Relaxed point defects in SrCaGa4O8 (P21/c)

Each is one defect in a periodic cell, named by the atoms that it adds and removes. Nearby atoms may have rearranged, and its site needn't be the most stable one. Unless it was free, the lattice is the bulk crystal's, which may come from another functional.

Ga in place of one Sr atom (Ca8Ga33O64Sr7, charge +1), loosely relaxed in r2SCAN:
112
Lattice="8.1509 -8.8885 0.4949 -8.1509 -8.8885 -0.4949 7.8795 0 -10.1745" pbc="T T T"
O 5.748 -14.087 -9.858
O 3.925 -10.408 -9.754
O 6.278 -8.325 -9.772
O 5.367 -5.158 -9.83
O 6.827 -11.164 -9.464
O 6.724 -2.325 -9.466
O 14.438 -8.307 -9.351
O 12.108 -10.259 -9.303
Ga 2.248 -9.771 -9.289
Ga 5.551 -9.897 -9.051
Ga 4.192 -6.454 -8.999
Ca 7.994 -15.941 -8.786
Ga 6.637 -12.872 -8.813
Ga 10.384 -9.801 -8.837
Ca 8.052 -7.197 -8.808
Ga 6.467 -4.006 -8.799
Ga 9.91 -12.899 -8.727
Ga 9.669 -3.947 -8.726
Ga 13.734 -9.842 -8.552
O 8.062 -4.866 -8.477
O 2.13 -8.146 -8.383
O 8.272 -13.631 -8.341
O 1.508 -11.186 -8.338
Sr 12.334 -6.836 -8.293
O 2.875 -5.259 -8.261
O 2.71 -13.812 -8.216
O 10.163 -8.2 -7.912
O 9.863 -11.261 -7.819
O 5.492 -6.735 -7.458
O 5.041 -9.61 -7.308
O 6.269 -15.588 -7.211
O -0.343 -9.124 -7.24
O 5.901 -12.596 -7.104
O 5.748 -3.702 -7.109
O 13.175 -9.326 -6.859
Sr 3.596 -11.419 -6.787
O 7.702 -8.923 -6.828
Ga -1.954 -8.339 -6.828
Ga 1.304 -8.426 -6.736
Ca -0.148 -11.385 -6.648
Sr 3.639 -2.288 -6.597
Ga 2.209 -14.277 -6.499
Ga 2.181 -5.425 -6.465
Ga 5.97 -8.349 -6.42
Ca 7.944 -11.38 -6.319
Ga 5.656 -14.187 -6.2
Ga 9.371 -8.364 -6.21
Ga 5.41 -5.287 -6.214
O 1.043 -6.767 -5.983
O 3.894 -14.742 -5.886
O 1.514 -3.804 -5.79
O 1.512 -12.745 -5.69
O 1.99 -9.725 -5.634
O 9.126 -6.663 -5.596
O 3.737 -5.532 -5.521
O 10.234 -9.531 -5.094
O -2.253 -8.098 -5.026
O -1.382 -11.032 -4.69
O 5.824 -8.065 -4.616
O 6.302 -5.038 -4.6
O 6.338 -13.945 -4.492
O 3.987 -11.93 -4.411
O 6.818 -10.998 -4.3
O 3.917 -2.878 -4.21
Ga 2.261 -12.486 -4.014
Ca -0.165 -6.424 -4.01
Ga 2.183 -3.592 -4.047
Ga -1.548 -9.38 -3.903
Ga 5.675 -12.346 -3.787
Ga 1.725 -9.457 -3.839
Ga 5.608 -3.508 -3.767
Ca 8.04 -6.259 -3.586
Sr 4.248 -15.352 -3.521
Ga 6.703 -9.319 -3.538
O 0.101 -8.676 -3.428
Ga 9.929 -9.367 -3.272
Sr 4.267 -6.469 -3.319
O 8.319 -8.503 -3.174
O 2.024 -14.111 -3.127
O -5.187 -8.416 -3.133
O 1.893 -5.183 -3.117
O 1.657 -11.105 -2.962
O 1.551 -2.168 -3.007
O 2.901 -8.469 -2.824
O -1.944 -6.65 -2.301
O -2.281 -9.615 -2.19
O 5.081 -12.876 -2.097
O 5.139 -4.068 -2.057
Sr -4.444 -11.026 -1.948
O 6.449 -6.623 -1.867
O 6.038 -9.628 -1.809
O -0.228 -12.993 -1.701
O -0.399 -4.194 -1.582
Ga -1.827 -13.872 -1.478
Sr 3.778 -10.899 -1.474
Ga -2.031 -4.985 -1.476
Ga 1.394 -13.804 -1.387
Ga -5.726 -7.898 -1.424
Ga 1.261 -4.971 -1.367
Ca -0.048 -10.705 -1.34
Ga -2.427 -8.046 -1.21
Ca -0.008 -1.912 -1.25
Ga 2.397 -7.965 -1.107
Ga 5.828 -8.04 -0.857
O -6.433 -9.473 -0.763
O 1.191 -6.662 -0.65
O 1.25 -15.45 -0.577
O -4.094 -7.392 -0.484
O 4.083 -7.435 -0.545
O 2.387 -12.672 -0.321
O 1.707 -9.51 -0.312
O 2.102 -3.695 -0.341

Ga in place of one Sr atom (Ca8Ga33O64Sr7, charge -1), loosely relaxed in r2SCAN:
112
Lattice="8.1509 -8.8885 0.4949 -8.1509 -8.8885 -0.4949 7.8795 0 -10.1745" pbc="T T T"
O 6.395 -8.394 -9.932
O 5.539 -5.16 -9.863
O 5.688 -14.108 -9.847
O 3.837 -10.228 -9.734
O 6.633 -11.164 -9.536
O 6.695 -2.289 -9.521
O 12.012 -10.296 -9.265
Ga 2.098 -9.712 -9.34
O 14.362 -8.294 -9.341
Ga 5.494 -9.769 -9.057
Ga 4.087 -6.562 -9
Ca 7.902 -15.851 -8.883
Ga 6.525 -12.83 -8.812
Ga 10.287 -9.747 -8.846
Ca 7.926 -7.043 -8.827
Ga 6.5 -3.976 -8.81
Ga 9.797 -12.796 -8.721
Ga 9.757 -3.908 -8.711
Ga 13.667 -9.851 -8.586
O 1.61 -8.158 -8.492
O 8.139 -4.753 -8.484
O 8.167 -13.587 -8.411
O 1.507 -11.156 -8.329
Sr 12.291 -6.86 -8.275
O 2.757 -13.793 -8.162
O 2.823 -4.916 -8.213
O 10.058 -8.137 -7.939
O 9.697 -11.158 -7.823
O 5.134 -9.545 -7.274
O 6.243 -15.639 -7.186
O 5.85 -12.621 -7.072
O 6.411 -6.728 -7.079
O 5.867 -3.702 -7.068
O -0.475 -9.264 -6.909
O 13.094 -9.343 -6.898
Sr 3.607 -11.311 -6.764
Ga -2.073 -8.389 -6.797
Ga 1.162 -8.426 -6.718
Sr 3.626 -2.44 -6.717
Ca -0.205 -11.505 -6.643
O 7.797 -9.219 -6.502
Ga 2.287 -5.448 -6.504
Ga 2.241 -14.29 -6.45
Ga 6.152 -8.385 -6.308
Ga 5.646 -14.225 -6.172
Ca 7.949 -11.492 -6.209
Ga 9.412 -8.417 -6.189
Ga 5.638 -5.343 -6.187
O 1.088 -6.736 -5.984
O 3.906 -14.754 -5.803
O 1.542 -12.733 -5.697
O 2.099 -9.621 -5.666
O 1.567 -3.863 -5.738
O 3.899 -5.653 -5.646
O 9.249 -6.735 -5.472
O 10.341 -9.601 -5.134
O -2.438 -8.168 -5.016
O -1.305 -11.079 -4.621
O 6.36 -13.957 -4.485
O 5.781 -8.169 -4.511
O 6.384 -5.036 -4.494
O 3.983 -11.903 -4.366
O 3.986 -2.923 -4.287
O 6.856 -11.089 -4.176
Ga 2.245 -12.467 -4.007
Ga -1.525 -9.374 -3.972
Ca -0.059 -6.327 -3.993
Ga 2.268 -3.611 -4.037
Ga 1.734 -9.42 -3.883
Ga 5.653 -12.394 -3.743
Ga 5.647 -3.514 -3.718
O 0.113 -8.602 -3.579
Ga 6.683 -9.395 -3.487
Ca 8.073 -6.342 -3.517
Sr 4.265 -15.372 -3.403
Ga 9.94 -9.436 -3.353
Sr 4.289 -6.491 -3.388
O -5.228 -8.453 -3.272
O 2.009 -14.081 -3.115
O 8.31 -8.617 -3.093
O 2.011 -5.202 -3.099
O 1.624 -11.062 -2.993
O 1.614 -2.211 -3.012
O 2.885 -8.445 -2.823
O -2.239 -9.615 -2.254
O -1.767 -6.624 -2.349
O 5.087 -12.901 -2.051
O 5.082 -4.054 -2.026
Sr -4.423 -10.931 -1.942
O 5.992 -9.659 -1.753
O 6.404 -6.631 -1.849
O -0.29 -12.991 -1.723
O -0.303 -4.15 -1.712
Ga -5.781 -7.911 -1.579
Ga -1.883 -13.871 -1.467
Sr 3.727 -10.922 -1.458
Ga -1.925 -4.984 -1.48
Ga 1.337 -13.793 -1.385
Ga 1.338 -4.923 -1.369
Ca -0.048 -1.872 -1.351
Ca -0.119 -10.68 -1.328
Ga -2.41 -8.012 -1.303
Ga 2.356 -7.938 -1.119
O -4.121 -7.302 -0.984
O -6.469 -9.496 -0.883
Ga 5.773 -8.046 -0.855
O 1.143 -15.49 -0.708
O 1.191 -6.61 -0.656
O 4.039 -7.457 -0.505
O 1.679 -9.497 -0.355
O 2.254 -12.6 -0.334
O 2.23 -3.705 -0.325

Ga in place of one Ca atom (Ca7Ga33O64Sr8, charge +1), loosely relaxed in r2SCAN:
112
Lattice="8.1509 -8.8885 0.4949 -8.1509 -8.8885 -0.4949 7.8795 0 -10.1745" pbc="T T T"
O 6.12 -8.25 -9.874
O 5.607 -5.131 -9.858
O 5.857 -14.205 -9.849
O 3.816 -10.366 -9.696
O 6.669 -11.107 -9.616
O 6.689 -2.223 -9.518
Ga 2.084 -9.752 -9.308
O 14.455 -8.117 -9.311
Ga 7.353 -15.422 -9.232
O 12.032 -10.195 -9.176
Ga 5.465 -9.809 -9.096
Ga 6.565 -12.736 -8.862
Ca 7.871 -7.007 -8.869
Ga 10.236 -9.779 -8.842
Ga 6.509 -3.922 -8.806
Ga 9.811 -12.89 -8.692
Sr 4.112 -6.83 -8.713
Ga 9.741 -3.909 -8.71
O 8.134 -13.739 -8.607
Ga 13.725 -9.758 -8.546
O 8.124 -4.742 -8.449
O 1.48 -11.177 -8.299
O 2.045 -8.191 -8.347
O 2.775 -13.771 -8.182
Sr 12.185 -6.914 -8.202
O 2.754 -4.906 -8.064
O 9.619 -11.222 -7.868
O 10.001 -8.165 -7.947
O 6.452 -15.576 -7.395
O 4.991 -9.345 -7.37
O 6.242 -6.7 -7.168
O 5.927 -12.563 -7.133
O 5.839 -3.664 -7.069
O -0.367 -9.263 -7.007
O 13.151 -9.216 -6.878
Ga -1.898 -8.307 -6.875
Sr 3.591 -11.268 -6.771
Sr 3.614 -2.381 -6.75
Ga 1.244 -8.419 -6.707
Ca -0.17 -11.499 -6.614
O 7.728 -9.174 -6.564
Ga 2.298 -14.295 -6.468
Ga 2.209 -5.431 -6.371
Ga 5.731 -14.202 -6.273
Ga 6.104 -8.351 -6.302
Ga 9.358 -8.407 -6.202
Ga 5.618 -5.284 -6.167
Ca 8.001 -11.403 -6.088
O 4.02 -14.908 -6.034
O 1.062 -6.774 -5.892
O 3.901 -5.868 -5.775
O 1.539 -12.802 -5.662
O 1.535 -3.836 -5.674
O 2.085 -9.661 -5.608
O 9.291 -6.734 -5.472
O 10.217 -9.645 -5.139
O -2.231 -8.042 -5.079
O 6.402 -13.952 -4.572
O -1.31 -11.047 -4.609
O 3.991 -12.162 -4.497
O 5.758 -8.15 -4.512
O 6.35 -5.015 -4.482
O 3.977 -2.998 -4.363
O 6.789 -11.049 -4.156
Ga 2.249 -12.533 -3.973
Ga -1.516 -9.336 -3.976
Ga 2.245 -3.582 -3.987
Ca -0.128 -6.384 -3.944
Ga 5.661 -12.432 -3.766
Ga 1.77 -9.438 -3.83
Ga 5.632 -3.472 -3.715
Ca 8.064 -6.332 -3.56
Sr 4.225 -15.372 -3.519
Ga 6.624 -9.367 -3.445
O 0.129 -8.698 -3.386
Sr 4.251 -6.48 -3.424
Ga 9.878 -9.394 -3.345
O -5.371 -8.342 -3.245
O 8.251 -8.588 -3.09
O 2.028 -5.202 -3.099
O 1.951 -14.142 -3.04
O 1.723 -11.104 -2.956
O 1.628 -2.164 -2.987
O 2.932 -8.458 -2.788
O -1.915 -6.616 -2.374
O -2.331 -9.581 -2.298
O 5.088 -12.876 -2.069
O 5.079 -3.985 -2.005
Sr -4.473 -10.915 -1.903
O 6.389 -6.596 -1.865
O -0.312 -4.195 -1.789
O -0.285 -12.943 -1.661
O 5.982 -9.622 -1.687
Ga -1.878 -13.833 -1.525
Ca -0.114 -10.611 -1.472
Ga -5.955 -7.908 -1.516
Ga -1.952 -4.974 -1.48
Sr 3.755 -10.955 -1.354
Ga -2.573 -7.998 -1.351
Ga 1.325 -4.948 -1.378
Ca -0.056 -1.92 -1.351
Ga 1.296 -13.819 -1.314
Ga 2.37 -7.947 -1.099
Ga 5.751 -7.992 -0.851
O -4.286 -7.41 -0.904
O -6.529 -9.523 -0.822
O 1.166 -6.638 -0.673
O 0.887 -15.504 -0.494
O 1.675 -9.523 -0.363
O 4.036 -7.429 -0.445
O 2.36 -12.752 -0.282
O 2.175 -3.705 -0.33

Ga in place of one Ca atom (Ca7Ga33O64Sr8, charge -1), relaxed in r2SCAN:
112
Lattice="8.1509 -8.8885 0.4949 -8.1509 -8.8885 -0.4949 7.8795 0 -10.1745" pbc="T T T"
O 5.508 -13.957 -9.897
O 5.65 -5.157 -9.86
O 6.208 -8.288 -9.825
O 3.901 -10.428 -9.697
O 6.761 -11.156 -9.504
O 6.707 -2.262 -9.527
O 14.288 -8.247 -9.363
Ga 2.18 -9.787 -9.32
O 12.004 -10.317 -9.204
Ga 5.541 -9.864 -9.065
Ga 7.995 -15.841 -8.808
Ga 6.479 -12.846 -8.819
Ga 10.268 -9.754 -8.846
Ca 7.942 -7.03 -8.839
Ga 6.548 -3.945 -8.812
Ga 9.737 -12.821 -8.714
Sr 4.158 -6.834 -8.74
Ga 9.786 -3.936 -8.708
Ga 13.685 -9.813 -8.579
O 8.105 -13.637 -8.454
O 8.161 -4.763 -8.446
O 1.493 -11.189 -8.33
O 2.269 -8.31 -8.251
Sr 12.312 -6.842 -8.298
O 2.754 -4.886 -8.157
O 2.765 -13.806 -8.134
O 10.059 -8.135 -7.944
O 9.652 -11.165 -7.834
O 5.052 -9.388 -7.349
O 6.131 -15.56 -7.181
O 6.255 -6.717 -7.188
O 5.821 -12.557 -7.077
O 5.867 -3.687 -7.081
O 13.164 -9.351 -6.862
O -0.399 -9.227 -6.897
Sr 3.589 -11.252 -6.756
Ga -1.988 -8.324 -6.832
Sr 3.613 -2.409 -6.788
Ga 1.241 -8.413 -6.729
Ca -0.186 -11.46 -6.647
O 7.776 -9.19 -6.576
Ga 2.209 -5.41 -6.463
Ga 2.207 -14.276 -6.433
Ga 6.155 -8.366 -6.312
Ga 5.576 -14.157 -6.153
Ca 7.932 -11.478 -6.216
Ga 9.398 -8.403 -6.205
Ga 5.637 -5.301 -6.184
O 1.083 -6.749 -5.944
O 3.897 -5.843 -5.823
O 3.848 -14.676 -5.706
O 1.518 -12.719 -5.676
O 1.521 -3.838 -5.708
O 2.09 -9.647 -5.619
O 9.182 -6.721 -5.497
O 10.302 -9.6 -5.149
O -2.352 -8.125 -5.022
O -1.309 -11.072 -4.632
O 6.351 -13.923 -4.483
O 5.802 -8.148 -4.527
O 6.361 -5.048 -4.502
O 3.996 -11.872 -4.359
O 3.984 -3.026 -4.409
O 6.851 -11.058 -4.187
Ga 2.27 -12.471 -4.004
Ga -1.495 -9.367 -3.978
Ca -0.103 -6.352 -4.004
Ga 2.251 -3.591 -4.025
Ga 1.743 -9.433 -3.854
Ga 5.658 -12.37 -3.722
Ga 5.642 -3.5 -3.742
Ga 6.676 -9.375 -3.476
O 0.129 -8.62 -3.496
Ca 8.069 -6.318 -3.481
Sr 4.266 -15.377 -3.387
Ga 9.931 -9.419 -3.363
Sr 4.256 -6.489 -3.443
O -5.24 -8.45 -3.279
O 2.027 -14.082 -3.108
O 8.305 -8.604 -3.079
O 2.012 -5.203 -3.12
O 1.648 -11.081 -2.967
O 1.651 -2.186 -2.996
O 2.905 -8.453 -2.815
O -1.789 -6.616 -2.338
O -2.199 -9.639 -2.244
O 5.059 -4.029 -2.07
O 5.096 -12.884 -2.029
Sr -4.41 -10.941 -1.913
O 6.341 -6.615 -1.885
O -0.314 -13.036 -1.781
O 5.969 -9.649 -1.76
O -0.286 -4.122 -1.758
Ga -5.812 -7.943 -1.573
Ga -1.932 -13.863 -1.491
Ga -1.896 -4.964 -1.473
Ga 1.318 -13.813 -1.386
Sr 3.728 -10.927 -1.418
Ca -0.067 -10.753 -1.369
Ga 1.335 -4.927 -1.39
Ga -2.405 -8.032 -1.331
Ca -0.037 -1.841 -1.333
Ga 2.33 -7.933 -1.132
Ga 5.727 -8.024 -0.872
O -4.135 -7.464 -0.946
O -6.408 -9.548 -0.839
O 1.126 -15.51 -0.727
O 1.133 -6.617 -0.693
O 3.993 -7.433 -0.512
O 2.2 -12.596 -0.326
O 1.653 -9.488 -0.349
O 2.236 -3.737 -0.326
